Relaxed structures from a DFT study of these cases:
- Si on Ru's site in Ru2Si (Pnma)
- Ru vacancy in Ru2Si (Pnma)
- interstitial Si in Ru2Si (Pnma)
- Ru on Si's site in Ru2Si (Pnma)
- Si vacancy in Ru2Si (Pnma)
- interstitial Ru in Ru2Si (Pnma)

They can include metastable forms and reference structures, such as a clean host or a free molecule. Learned potentials proposed many of the starting structures, and made any amorphous part.

A periodic cell (Ru128Si65), relaxed in r2SCAN:
193
Lattice="0 0 -14.7835 -10.5343 -8.0128 -7.3918 -10.5343 8.0128 7.3918" pbc="T T T"
Si -11.612 -7.001 -19.219
Ru -12.288 -4.992 -18.019
Ru -7.031 -4.992 -18.014
Si -9.478 -4.993 -17.777
Ru -10.593 -6.982 -16.967
Ru -15.853 -3.052 -16.885
Ru -5.388 -3.061 -16.882
Ru -10.618 -3.007 -16.912
Ru -13.243 -2.99 -16.358
Ru -7.993 -2.985 -16.352
Si -12.115 -4.972 -15.543
Si -6.875 -4.979 -15.492
Si -12.117 -1.002 -15.492
Si -6.82 -1.002 -15.519
Si -17.359 -1.002 -15.432
Si -1.595 -1.002 -15.388
Ru -9.649 -4.99 -15.274
Ru -14.927 -1.002 -15.275
Ru -9.675 -1.002 -15.264
Ru -4.339 -1.002 -15.345
Ru -11.387 -6.961 -14.356
Ru -16.658 -3.02 -14.273
Ru -11.422 -3.007 -14.285
Ru -6.15 -2.986 -14.288
Si -14.21 -3.004 -14.065
Si -8.972 -2.998 -14.05
Ru -13.08 -5.036 -13.214
Ru -7.813 -4.975 -13.19
Ru -18.361 -1.002 -13.193
Ru -13.1 -1.002 -13.206
Ru -7.833 -1.002 -13.222
Ru -2.578 -1.002 -13.196
Ru -5.205 -1.002 -12.668
Ru -10.44 -5.027 -12.649
Ru -15.735 -1.002 -12.643
Ru -10.461 -1.002 -12.648
Si -11.724 -6.942 -11.834
Si -16.854 -2.995 -11.79
Si -11.584 -3.005 -11.81
Si -6.321 -3.01 -11.797
Si -16.854 0.992 -11.79
Si -11.584 1.002 -11.81
Si -6.321 1.006 -11.797
Ru -14.045 -3.01 -11.577
Ru -8.777 -2.998 -11.556
Ru -19.298 1.021 -11.61
Ru -14.045 1.007 -11.577
Ru -8.777 0.995 -11.556
Ru -3.513 1.001 -11.582
Ru -12.296 -4.982 -10.592
Ru -7.02 -5.003 -10.573
Ru -17.586 -1.002 -10.563
Ru -12.29 -1.002 -10.599
Ru -7.018 -1.002 -10.61
Ru -1.759 -1.002 -10.6
Ru -12.296 2.979 -10.592
Ru -7.02 3 -10.573
Si -9.475 -5.009 -10.368
Si -14.747 -1.002 -10.377
Si -9.471 -1.002 -10.356
Si -4.219 -1.002 -10.389
Si -9.475 3.005 -10.368
Si -4.194 2.991 -10.356
Si -14.732 2.999 -10.339
Ru -10.623 -7.026 -9.535
Ru -15.877 -3.019 -9.52
Ru -10.607 -3.007 -9.518
Ru -5.33 -2.995 -9.519
Ru -15.877 1.016 -9.52
Ru -10.607 1.004 -9.518
Ru -5.33 0.991 -9.519
Ru -10.623 5.023 -9.535
Ru -13.252 -2.994 -8.955
Ru -13.252 0.991 -8.955
Ru -2.7 1.018 -8.98
Ru -18.494 1.062 -8.99
Ru -7.965 -2.988 -8.949
Ru -7.965 0.985 -8.949
Ru -13.281 4.888 -8.921
Ru -7.955 5.009 -8.925
Si -1.623 -1.002 -8.15
Si -12.054 -4.964 -8.121
Si -6.804 -4.984 -8.102
Si -17.427 -1.002 -8.07
Si -12.123 -1.002 -8.112
Si -6.775 -1.002 -8.128
Si -12.054 2.96 -8.121
Si -6.804 2.981 -8.102
Ru -9.635 -5.017 -7.9
Ru -14.961 -1.002 -7.907
Ru -9.671 -1.002 -7.886
Ru -4.309 -1.002 -7.882
Ru -9.635 3.013 -7.9
Ru -4.361 2.99 -7.86
Ru -14.976 2.971 -7.843
Ru -9.695 7.011 -7.786
Ru -11.415 -6.987 -6.916
Ru -16.726 -2.998 -6.9
Ru -11.412 -2.991 -6.904
Ru -6.105 -3 -6.909
Ru -16.726 0.995 -6.9
Ru -11.412 0.988 -6.904
Ru -6.105 0.997 -6.909
Ru -11.415 4.983 -6.916
Si -14.245 -2.979 -6.67
Si -8.968 -3.002 -6.675
Si -14.245 0.976 -6.67
Si -8.968 0.998 -6.675
Si -3.649 0.978 -6.659
Si -19.416 1.063 -6.703
Si -14.251 5.012 -6.659
Si -8.958 4.992 -6.66
Ru -7.821 -1.002 -5.854
Ru -13.1 -4.997 -5.845
Ru -7.817 -4.976 -5.832
Ru -18.487 -1.002 -5.75
Ru -13.107 -1.002 -5.826
Ru -13.1 2.993 -5.845
Ru -7.817 2.973 -5.832
Ru -2.475 -1.002 -5.726
Ru -10.46 -4.998 -5.279
Ru -15.733 -1.002 -5.318
Ru -10.46 -1.002 -5.272
Ru -5.191 -1.002 -5.324
Ru -15.72 3.015 -5.254
Ru -10.46 2.995 -5.279
Ru -5.187 3.011 -5.252
Ru -10.495 7.011 -5.269
Si -16.807 -3.031 -4.414
Si -11.594 -2.997 -4.428
Si -6.337 -2.998 -4.44
Si -16.807 1.027 -4.414
Si -11.594 0.994 -4.428
Si -6.337 0.995 -4.44
Si -11.612 4.998 -4.436
Ru -14.056 -3.007 -4.18
Ru -8.786 -2.99 -4.183
Ru -19.241 1.011 -4.157
Ru -14.056 1.004 -4.18
Ru -8.786 0.987 -4.183
Ru -3.586 0.991 -4.156
Ru -14.047 5.009 -4.19
Ru -8.763 4.989 -4.219
Ru -17.298 -1.002 -3.163
Ru -12.281 -1.002 -3.218
Ru -7.028 -1.002 -3.237
Ru -12.288 2.989 -3.235
Ru -7.031 2.989 -3.231
Si -9.514 7.011 -3.128
Si -14.717 -1.002 -2.98
Si -9.505 -1.002 -2.969
Si -4.544 -1.002 -3.031
Si -14.728 3.019 -2.964
Si -9.478 2.99 -2.994
Ru -2.174 -1.002 -2.863
Si -4.198 3.011 -2.947
Si -19.479 -1.002 -2.559
Ru -10.593 4.979 -2.183
Ru -15.853 1.048 -2.101
Ru -10.618 1.004 -2.128
Ru -5.388 1.058 -2.099
Ru -13.243 0.987 -1.574
Ru -7.993 0.981 -1.568
Ru -7.96 4.948 -1.598
Ru -13.234 4.992 -1.588
Ru -18.489 1.001 -1.533
Ru -2.747 1.122 -1.53
Si -12.115 2.969 -0.759
Si -6.875 2.976 -0.708
Ru -9.484 7.011 -0.723
Ru -14.895 3.019 -0.468
Ru -9.649 2.987 -0.491
Ru -4.442 3.039 -0.451
Ru -11.387 4.958 0.428
Ru -16.658 1.017 0.511
Ru -11.422 1.004 0.498
Ru -6.15 0.983 0.495
Si -19.492 1.018 0.732
Si -14.21 1.001 0.718
Si -8.972 0.994 0.734
Si -3.716 0.997 0.733
Si -8.882 4.947 0.688
Si -14.183 5.031 0.732
Si -10.559 7.011 1.197
Ru -13.08 3.033 1.57
Ru -7.813 2.972 1.594
Ru -15.721 2.998 2.139
Ru -10.44 3.024 2.135
Ru -5.186 2.995 2.138
Si -11.724 4.939 2.949
Ru -14.12 5.019 3.236
Ru -8.707 4.998 3.234
Ru -10.603 7.011 3.356

A periodic cell (Ru128Si65), relaxed in r2SCAN:
193
Lattice="0 0 -14.7835 -10.5343 -8.0128 -7.3918 -10.5343 8.0128 7.3918" pbc="T T T"
Ru -10.466 -7.011 -18.139
Ru -12.362 -4.999 -18.018
Ru -6.948 -5.019 -18.02
Si -9.344 -4.938 -17.733
Ru -15.883 -2.995 -16.922
Ru -10.629 -3.023 -16.918
Ru -5.347 -2.998 -16.923
Ru -13.256 -2.972 -16.377
Ru -7.988 -3.033 -16.353
Si -10.51 -7.011 -15.98
Si -6.885 -5.031 -15.516
Si -12.187 -4.947 -15.472
Si -17.352 -0.997 -15.516
Si -12.096 -0.994 -15.517
Si -6.858 -1.001 -15.502
Si -1.576 -1.018 -15.516
Ru -14.918 -0.983 -15.279
Ru -9.647 -1.004 -15.282
Ru -4.41 -1.017 -15.294
Ru -9.682 -4.958 -15.212
Ru -16.627 -3.038 -14.332
Ru -11.42 -2.987 -14.293
Ru -6.173 -3.019 -14.315
Ru -11.586 -7.011 -14.06
Si -14.193 -2.976 -14.075
Si -8.953 -2.969 -14.024
Ru -18.322 -1.121 -13.254
Ru -2.58 -1.001 -13.25
Ru -7.835 -4.992 -13.196
Ru -13.109 -4.948 -13.185
Ru -13.075 -0.982 -13.215
Ru -7.825 -0.987 -13.209
Ru -15.68 -1.058 -12.685
Ru -10.451 -1.003 -12.655
Ru -5.216 -1.048 -12.682
Ru -10.476 -4.979 -12.6
Si -1.589 1.002 -12.224
Ru -18.895 1.002 -11.92
Si -16.871 -3.011 -11.837
Si -11.59 -2.99 -11.79
Si -6.34 -3.019 -11.82
Si -16.524 1.002 -11.753
Si -11.564 1.002 -11.814
Si -6.351 1.002 -11.804
Si -11.554 -7.011 -11.656
Ru -14.037 -2.989 -11.553
Ru -8.788 1.002 -11.565
Ru -3.77 1.002 -11.621
Ru -8.78 -2.989 -11.548
Ru -14.04 1.002 -11.546
Ru -12.305 -4.989 -10.565
Ru -7.021 -5.009 -10.593
Ru -17.483 -0.991 -10.628
Ru -12.282 -0.987 -10.601
Ru -7.013 -1.004 -10.603
Ru -1.828 -1.011 -10.626
Ru -12.282 2.99 -10.601
Ru -7.013 3.007 -10.603
Si -9.475 -0.994 -10.355
Si -4.262 -1.027 -10.37
Si -9.475 2.997 -10.355
Si -4.262 3.031 -10.37
Si -9.457 -4.998 -10.348
Si -14.732 -0.995 -10.343
Si -14.732 2.998 -10.343
Ru -10.573 -7.011 -9.514
Ru -15.881 -3.011 -9.531
Ru -10.609 -2.995 -9.505
Ru -5.349 -3.015 -9.53
Ru -15.878 1.002 -9.46
Ru -10.609 1.002 -9.512
Ru -5.335 1.002 -9.465
Ru -10.609 4.998 -9.505
Ru -18.593 1.002 -9.058
Ru -13.252 -2.973 -8.952
Ru -7.962 1.002 -8.958
Ru -2.582 1.002 -9.033
Ru -13.252 4.976 -8.952
Ru -7.968 -2.993 -8.938
Ru -13.248 1.002 -8.93
Ru -7.968 4.997 -8.938
Si -12.111 -4.992 -8.124
Si -6.818 -5.012 -8.125
Si -1.653 -1.063 -8.08
Si -17.419 -0.978 -8.124
Si -12.1 -0.998 -8.109
Si -6.823 -0.976 -8.114
Si -12.1 3.002 -8.109
Si -6.823 2.979 -8.114
Ru -9.654 -4.983 -7.867
Ru -14.964 -0.997 -7.874
Ru -9.657 -0.988 -7.879
Ru -4.343 -0.995 -7.883
Ru -14.964 3 -7.874
Ru -9.657 2.991 -7.879
Ru -4.343 2.999 -7.883
Ru -9.654 6.987 -7.867
Ru -11.374 -7.011 -6.998
Ru -16.707 -2.99 -6.924
Ru -11.433 -3.013 -6.884
Ru -6.093 -2.971 -6.94
Ru -16.76 1.002 -6.902
Ru -11.397 1.002 -6.898
Ru -6.108 1.002 -6.877
Ru -11.433 5.017 -6.884
Si -14.265 -2.981 -6.682
Si -9.014 -2.96 -6.662
Si -14.294 1.002 -6.655
Si -8.946 1.002 -6.671
Si -3.642 1.002 -6.713
Si -14.265 4.984 -6.682
Si -9.014 4.964 -6.662
Si -19.446 1.002 -6.633
Ru -13.114 -5.009 -5.859
Ru -7.787 -4.888 -5.862
Ru -2.575 -1.062 -5.793
Ru -18.369 -1.018 -5.804
Ru -13.104 -0.985 -5.835
Ru -7.817 -0.991 -5.829
Ru -13.104 2.988 -5.835
Ru -7.817 2.994 -5.829
Ru -15.739 -0.991 -5.265
Ru -10.461 -1.004 -5.265
Ru -5.192 -1.015 -5.263
Ru -15.739 2.995 -5.265
Ru -10.461 3.007 -5.265
Ru -5.192 3.019 -5.263
Ru -10.446 -5.023 -5.249
Ru -10.446 7.026 -5.249
Si -16.875 -2.991 -4.428
Si -11.594 -3.006 -4.416
Si -6.336 -2.998 -4.445
Si -16.85 1.002 -4.394
Si -11.598 1.002 -4.428
Si -6.321 1.002 -4.407
Si -11.594 5.009 -4.416
Ru -14.048 -3 -4.211
Ru -8.773 -2.979 -4.192
Ru -19.31 1.002 -4.183
Ru -14.051 1.002 -4.174
Ru -8.779 1.002 -4.185
Ru -3.483 1.002 -4.22
Ru -14.048 5.003 -4.211
Ru -8.773 4.982 -4.192
Ru -17.556 -1.001 -3.202
Ru -12.292 -0.995 -3.227
Ru -7.024 -1.007 -3.206
Ru -1.771 -1.021 -3.173
Ru -12.292 2.998 -3.227
Ru -7.024 3.01 -3.206
Si -14.748 -1.006 -2.987
Si -9.485 -1.002 -2.974
Si -4.214 -0.992 -2.993
Si -14.748 3.01 -2.987
Si -9.485 3.005 -2.974
Si -4.214 2.995 -2.993
Si -9.344 6.941 -2.949
Ru -15.864 1.002 -2.115
Ru -10.608 1.002 -2.135
Ru -5.333 1.002 -2.141
Ru -10.629 5.026 -2.135
Ru -18.49 1.002 -1.587
Ru -13.235 1.002 -1.562
Ru -7.968 1.002 -1.578
Ru -2.707 1.002 -1.59
Ru -13.256 4.975 -1.593
Ru -7.988 5.036 -1.57
Si -12.096 2.998 -0.734
Si -6.858 3.004 -0.718
Ru -14.918 2.986 -0.495
Ru -9.647 3.007 -0.498
Ru -4.41 3.02 -0.511
Ru -9.682 6.961 -0.428
Ru -11.394 1.002 0.481
Ru -6.141 1.002 0.491
Ru -11.42 4.99 0.491
Si -19.474 1.002 0.604
Ru -16.73 1.002 0.562
Si -3.71 1.002 0.649
Si -14.249 1.002 0.735
Si -8.951 1.002 0.709
Si -14.193 4.979 0.708
Si -8.953 4.972 0.759
Ru -13.075 2.985 1.568
Ru -7.825 2.99 1.574
Ru -10.451 3.007 2.128
Ru -15.68 3.061 2.099
Ru -5.216 3.051 2.101
Ru -10.476 6.982 2.183
Si -11.59 4.993 2.994
Ru -14.037 4.992 3.231
Ru -8.78 4.992 3.235
Si -9.457 7.001 4.435

A periodic cell (Ru129Si64), relaxed in r2SCAN:
193
Lattice="0 0 -14.7835 -10.5343 -8.0128 -7.3918 -10.5343 8.0128 7.3918" pbc="T T T"
Si -11.57 -7.016 -19.159
Ru -12.331 -5.02 -18.038
Ru -7.031 -4.987 -18.047
Si -9.486 -5.018 -17.719
Ru -15.868 -3.057 -16.876
Ru -10.62 -3.031 -16.896
Ru -5.373 -3.032 -16.889
Ru -10.664 -7.013 -16.792
Ru -13.27 -2.933 -16.366
Ru -7.999 -3.046 -16.337
Si -12.064 -4.857 -15.711
Si -6.784 -4.977 -15.523
Si -12.105 -0.974 -15.488
Si -6.838 -1.022 -15.52
Si -1.569 -1.008 -15.489
Si -17.414 -1.008 -15.443
Ru -14.972 -0.951 -15.292
Ru -9.661 -1 -15.288
Ru -4.353 -1.011 -15.332
Ru -9.669 -5.061 -15.207
Ru -16.695 -3.013 -14.265
Ru -11.408 -2.978 -14.29
Ru -6.119 -2.991 -14.297
Ru -12.324 -6.588 -14.212
Si -8.98 -2.996 -14.065
Si -14.297 -2.903 -14.096
Ru -10.412 -7.835 -13.79
Ru -7.758 -4.893 -13.168
Ru -18.371 -0.991 -13.18
Ru -13.109 -0.98 -13.219
Ru -7.83 -1.017 -13.226
Ru -2.571 -1.015 -13.233
Ru -13.068 -4.632 -13.056
Ru -10.422 -5.097 -12.65
Ru -10.463 -0.989 -12.661
Ru -5.198 -1.026 -12.672
Ru -15.748 -0.99 -12.623
Si -16.855 -2.973 -11.774
Si -11.531 -3.01 -11.792
Si -6.338 -3.01 -11.801
Si -16.934 0.97 -11.805
Si -11.583 1.001 -11.821
Si -6.331 0.981 -11.825
Si -11.644 -7.002 -11.695
Ru -8.822 -3.004 -11.559
Ru -19.385 1.027 -11.569
Ru -14.036 1.04 -11.602
Ru -8.792 0.995 -11.583
Ru -3.526 0.991 -11.638
Ru -14.09 -2.918 -11.484
Ru -12.281 -4.985 -10.555
Ru -7.041 -5.022 -10.594
Ru -12.297 -1.007 -10.619
Ru -7.038 -1.014 -10.615
Ru -1.757 -1.017 -10.625
Ru -12.313 2.955 -10.575
Ru -6.997 2.988 -10.606
Ru -17.655 -1.007 -10.515
Si -9.477 -5.041 -10.361
Si -9.489 -0.991 -10.356
Si -4.226 -0.997 -10.389
Si -14.757 3.015 -10.356
Si -9.469 2.995 -10.362
Si -4.239 2.975 -10.351
Si -14.759 -0.925 -10.345
Ru -10.618 5.036 -9.573
Ru -10.6 -7.1 -9.54
Ru -15.879 -3.007 -9.499
Ru -10.611 -3.002 -9.503
Ru -5.339 -3.028 -9.533
Ru -15.877 1.034 -9.541
Ru -10.624 1.002 -9.522
Ru -5.38 0.99 -9.537
Ru -2.836 0.899 -9.062
Ru -7.984 -3.018 -8.964
Ru -13.238 0.97 -8.968
Ru -8.015 1.007 -8.999
Ru -18.455 1.109 -9.047
Ru -13.245 -2.973 -8.936
Ru -13.262 4.938 -8.948
Ru -7.972 4.997 -8.945
Si -1.473 -0.924 -8.173
Si -6.756 3.005 -8.152
Si -12.112 -4.979 -8.1
Si -6.818 -5.002 -8.12
Si -17.317 -1.003 -8.088
Si -12.098 -1.004 -8.115
Si -6.892 -1.012 -8.133
Si -12.106 2.972 -8.104
Ru -9.686 -5.048 -7.914
Ru -14.906 -0.992 -7.881
Ru -9.655 -1.003 -7.873
Ru -4.443 -1.049 -7.911
Ru -9.674 3.018 -7.897
Ru -14.892 2.983 -7.848
Ru -4.297 2.988 -7.814
Ru -9.666 7.003 -7.811
Ru -11.436 -7.009 -6.913
Ru -16.683 -3.022 -6.899
Ru -11.404 -2.998 -6.888
Ru -6.171 -3.006 -6.904
Ru -16.606 1.019 -6.918
Ru -11.419 0.992 -6.902
Ru -6.298 1.001 -6.919
Ru -11.42 4.991 -6.933
Si -18.945 1.127 -6.752
Si -14.23 -2.987 -6.663
Si -8.975 -3.03 -6.687
Si -14.128 0.991 -6.663
Si -8.972 1.009 -6.683
Si -14.222 5.006 -6.652
Si -8.962 4.997 -6.655
Si -4.027 0.9 -6.605
Ru -13.103 -4.994 -5.852
Ru -7.844 -4.999 -5.846
Ru -2.555 -1.061 -5.834
Ru -18.329 -1.034 -5.783
Ru -13.073 -1.017 -5.808
Ru -7.854 -1.028 -5.825
Ru -13.069 3.016 -5.799
Ru -7.829 3.008 -5.844
Ru -10.474 -5.008 -5.264
Ru -15.694 -0.994 -5.293
Ru -10.462 -1 -5.257
Ru -5.211 -0.99 -5.319
Ru -10.447 3.003 -5.269
Ru -5.195 3.003 -5.258
Ru -10.497 7 -5.294
Ru -15.69 3.02 -5.234
Si -16.753 -3.021 -4.41
Si -11.596 -3.003 -4.404
Si -6.351 -2.996 -4.438
Si -16.827 1.011 -4.424
Si -11.575 1.012 -4.41
Si -6.334 0.978 -4.419
Si -11.578 4.989 -4.426
Ru -3.488 1.022 -4.253
Ru -14.062 -3.013 -4.171
Ru -8.804 -3.015 -4.172
Ru -19.284 0.964 -4.212
Ru -14.027 1.002 -4.169
Ru -8.777 0.999 -4.19
Ru -14.021 5.015 -4.155
Ru -8.772 5 -4.19
Ru -17.36 -1.01 -3.164
Ru -12.273 -0.988 -3.198
Ru -7.023 -1.019 -3.208
Ru -12.26 3.01 -3.185
Ru -7.016 2.982 -3.246
Ru -2.014 -1.038 -3.062
Si -9.594 7.032 -3.124
Si -14.723 -1 -2.973
Si -9.482 -0.998 -2.977
Si -4.406 -0.957 -3.045
Si -14.686 3.015 -2.952
Si -9.467 3.003 -2.973
Si -4.197 2.996 -2.987
Si -19.636 -1.032 -2.681
Ru -10.596 1.012 -2.124
Ru -5.348 1.036 -2.133
Ru -15.854 1.053 -2.126
Ru -10.584 5.003 -2.123
Ru -18.498 0.989 -1.573
Ru -7.967 0.999 -1.572
Ru -2.71 1.043 -1.581
Ru -7.929 4.854 -1.59
Ru -13.214 1.044 -1.546
Ru -13.207 5.041 -1.524
Ru -9.274 6.944 -0.785
Si -6.807 2.943 -0.704
Si -12.047 3.114 -0.669
Ru -14.919 3.012 -0.478
Ru -9.63 3.002 -0.467
Ru -4.385 3.023 -0.492
Ru -16.688 1.015 0.494
Ru -11.4 1.039 0.49
Ru -6.115 0.958 0.482
Ru -11.243 5.193 0.556
Si -19.494 1.007 0.72
Si -14.23 1.016 0.722
Si -8.944 0.984 0.713
Si -3.665 0.994 0.676
Si -14.274 5.005 0.727
Si -8.863 4.991 0.742
Ru -7.802 2.974 1.578
Ru -13.072 3.065 1.561
Ru -15.741 2.991 2.12
Ru -10.436 3.014 2.135
Ru -5.178 2.98 2.12
Ru -10.506 6.786 2.881
Si -11.8 4.867 2.958
Ru -14.155 5.024 3.215
Ru -8.646 4.961 3.236

A periodic cell (Ru129Si64), relaxed in r2SCAN:
193
Lattice="0 0 -14.7835 -10.5343 -8.0128 -7.3918 -10.5343 8.0128 7.3918" pbc="T T T"
Si -11.585 -6.979 -19.19
Ru -12.292 -4.998 -17.978
Ru -7.014 -5.022 -17.989
Si -9.466 -4.987 -17.753
Ru -10.594 -6.994 -16.943
Ru -15.843 -3.029 -16.915
Ru -10.623 -3.018 -16.898
Ru -5.368 -3.034 -16.873
Ru -8.003 -2.994 -16.383
Ru -13.234 -3 -16.347
Si -12.101 -5.004 -15.494
Si -6.944 -5.021 -15.501
Si -17.363 -1.022 -15.509
Si -12.121 -0.988 -15.5
Si -6.87 -0.989 -15.514
Si -1.518 -0.989 -15.393
Ru -9.634 -5.014 -15.261
Ru -14.92 -1.002 -15.28
Ru -9.67 -0.998 -15.259
Ru -4.413 -1.036 -15.302
Ru -11.366 -7.02 -14.345
Ru -16.674 -3.019 -14.298
Ru -11.424 -2.989 -14.289
Ru -6.337 -3.011 -14.254
Si -14.215 -2.999 -14.067
Si -8.974 -3 -14.063
Si -4.06 -3.032 -13.771
Ru -7.829 -5.058 -13.183
Ru -13.076 -5.031 -13.202
Ru -2.563 -1.088 -13.239
Ru -18.349 -0.964 -13.223
Ru -13.101 -0.988 -13.214
Ru -7.843 -0.947 -13.216
Ru -10.426 -4.933 -12.672
Ru -15.729 -1.002 -12.662
Ru -5.199 -1.011 -12.663
Ru -10.482 -0.956 -12.636
Si -11.632 -6.857 -12.018
Si -16.858 -3.023 -11.826
Si -11.592 -2.974 -11.795
Si -16.89 0.943 -11.794
Si -6.345 1.01 -11.818
Si -11.649 1.114 -11.759
Si -6.283 -3.009 -11.75
Ru -14.036 -3 -11.594
Ru -8.724 -2.951 -11.598
Ru -19.311 1.023 -11.582
Ru -14.066 1.002 -11.557
Ru -8.777 1.012 -11.568
Ru -3.476 0.964 -11.613
Ru -12.289 -4.978 -10.597
Ru -7.002 -5.014 -10.572
Ru -17.582 -1.042 -10.608
Ru -12.297 -0.961 -10.6
Ru -7.008 -0.986 -10.596
Ru -1.726 -0.997 -10.611
Ru -6.991 3.006 -10.602
Ru -12.454 3.194 -10.534
Si -9.399 -4.903 -10.403
Si -14.752 -1.016 -10.378
Si -9.467 -0.984 -10.368
Si -4.202 -0.993 -10.37
Si -9.422 3.005 -10.363
Si -4.187 2.982 -10.385
Si -14.834 2.991 -10.348
Ru -15.867 -3.017 -9.533
Ru -10.587 -2.981 -9.526
Ru -5.326 -2.992 -9.486
Ru -15.894 0.974 -9.512
Ru -5.319 1.014 -9.545
Ru -10.624 1.064 -9.529
Ru -10.607 4.952 -9.533
Ru -10.629 -6.632 -9.363
Ru -13.233 -2.989 -8.968
Ru -18.519 0.979 -8.97
Ru -13.261 1.014 -8.955
Ru -7.956 0.99 -8.97
Ru -2.688 1.005 -8.962
Ru -7.951 5.022 -9.018
Ru -7.949 -2.99 -8.93
Ru -13.19 4.786 -8.208
Si -12.166 -5.01 -8.099
Si -6.841 -4.974 -8.081
Si -17.365 -1.02 -8.131
Si -12.113 -1 -8.128
Si -6.763 -1.03 -8.112
Si -1.592 -1.004 -8.074
Si -11.897 2.867 -8.132
Si -6.812 3.016 -8.137
Ru -9.674 7.034 -7.952
Ru -14.904 -1.005 -7.889
Ru -9.661 -0.961 -7.909
Ru -4.312 -0.974 -7.876
Ru -15.05 2.961 -7.855
Ru -9.542 3.024 -7.875
Ru -4.358 2.997 -7.871
Ru -9.607 -4.919 -7.791
Ru -6.131 1.026 -6.962
Ru -11.415 -6.985 -6.861
Ru -16.658 -3.015 -6.921
Ru -11.399 -3.008 -6.926
Ru -16.699 0.988 -6.913
Ru -11.384 0.954 -6.882
Ru -6.041 -3.007 -6.822
Ru -11.147 4.974 -6.759
Si -14.208 -2.991 -6.662
Si -8.937 -2.925 -6.651
Si -19.457 0.975 -6.657
Si -14.227 0.994 -6.668
Si -8.939 1.014 -6.663
Si -8.755 5.056 -6.743
Si -3.676 0.994 -6.633
Ru -13.078 3.036 -5.88
Ru -13.086 -5.003 -5.81
Ru -7.818 -5.007 -5.806
Ru -18.317 -1.01 -5.843
Ru -13.073 -0.998 -5.828
Ru -7.82 -0.966 -5.847
Ru -7.789 2.98 -5.804
Ru -2.498 -1.001 -5.707
Ru -5.241 -0.891 -5.354
Ru -15.681 -0.993 -5.305
Ru -10.459 -1.03 -5.275
Ru -10.434 2.937 -5.255
Ru -15.725 2.997 -5.251
Ru -5.164 2.966 -5.252
Ru -10.453 7.056 -5.279
Ru -10.451 -4.974 -5.242
Si -16.94 1.005 -4.458
Si -16.805 -3.012 -4.439
Si -11.598 -3.004 -4.422
Si -6.379 -3.004 -4.395
Si -11.59 0.971 -4.411
Si -6.378 1.035 -4.438
Si -11.594 5.004 -4.404
Ru -14.042 -3.004 -4.179
Ru -8.79 -2.992 -4.188
Ru -14.023 1.017 -4.204
Ru -8.804 0.982 -4.155
Ru -8.809 5.002 -4.247
Ru -19.399 0.987 -4.121
Ru -3.493 0.951 -4.122
Ru -14.031 5.003 -4.117
Ru -17.398 -1 -3.226
Ru -12.277 -1.008 -3.209
Ru -7.09 -0.982 -3.225
Ru -12.277 2.991 -3.24
Ru -7.043 3.021 -3.212
Si -4.752 -0.874 -3.058
Ru -0.838 -0.575 -3.127
Si -14.725 -0.991 -2.989
Si -9.568 -1.01 -2.969
Si -14.734 2.996 -2.962
Si -9.475 3.006 -2.959
Si -4.182 3.017 -2.98
Si -9.497 7.007 -3.022
Ru -2.75 -1.823 -2.705
Ru -15.868 1.007 -2.151
Ru -10.628 1.015 -2.105
Ru -5.405 1.119 -2.083
Ru -10.592 4.997 -2.148
Ru -2.74 0.915 -1.565
Ru -18.502 1.003 -1.565
Ru -13.249 1.003 -1.576
Ru -13.2 5 -1.601
Ru -7.964 4.986 -1.587
Ru -8.007 1.02 -1.541
Si -12.118 2.989 -0.733
Si -6.824 3.002 -0.716
Ru -9.636 7.003 -0.553
Ru -14.924 3 -0.497
Ru -9.675 3.015 -0.461
Ru -4.34 3.008 -0.474
Ru -16.681 0.981 0.447
Ru -11.436 1.01 0.508
Ru -6.121 0.991 0.491
Ru -11.405 4.995 0.46
Si -14.103 5.031 0.569
Si -19.5 0.996 0.706
Si -14.229 1.003 0.72
Si -9.011 1.015 0.742
Si -3.686 0.972 0.724
Si -8.936 5.016 0.696
Ru -13.113 3.003 1.57
Ru -7.824 2.985 1.552
Ru -10.326 6.911 2.023
Ru -15.767 2.853 2.104
Ru -5.178 2.995 2.121
Ru -10.49 3.041 2.17
Ru -14.422 4.944 2.908
Si -11.689 5.089 2.912
Ru -8.719 4.964 3.174
Si -9.136 6.912 4.48
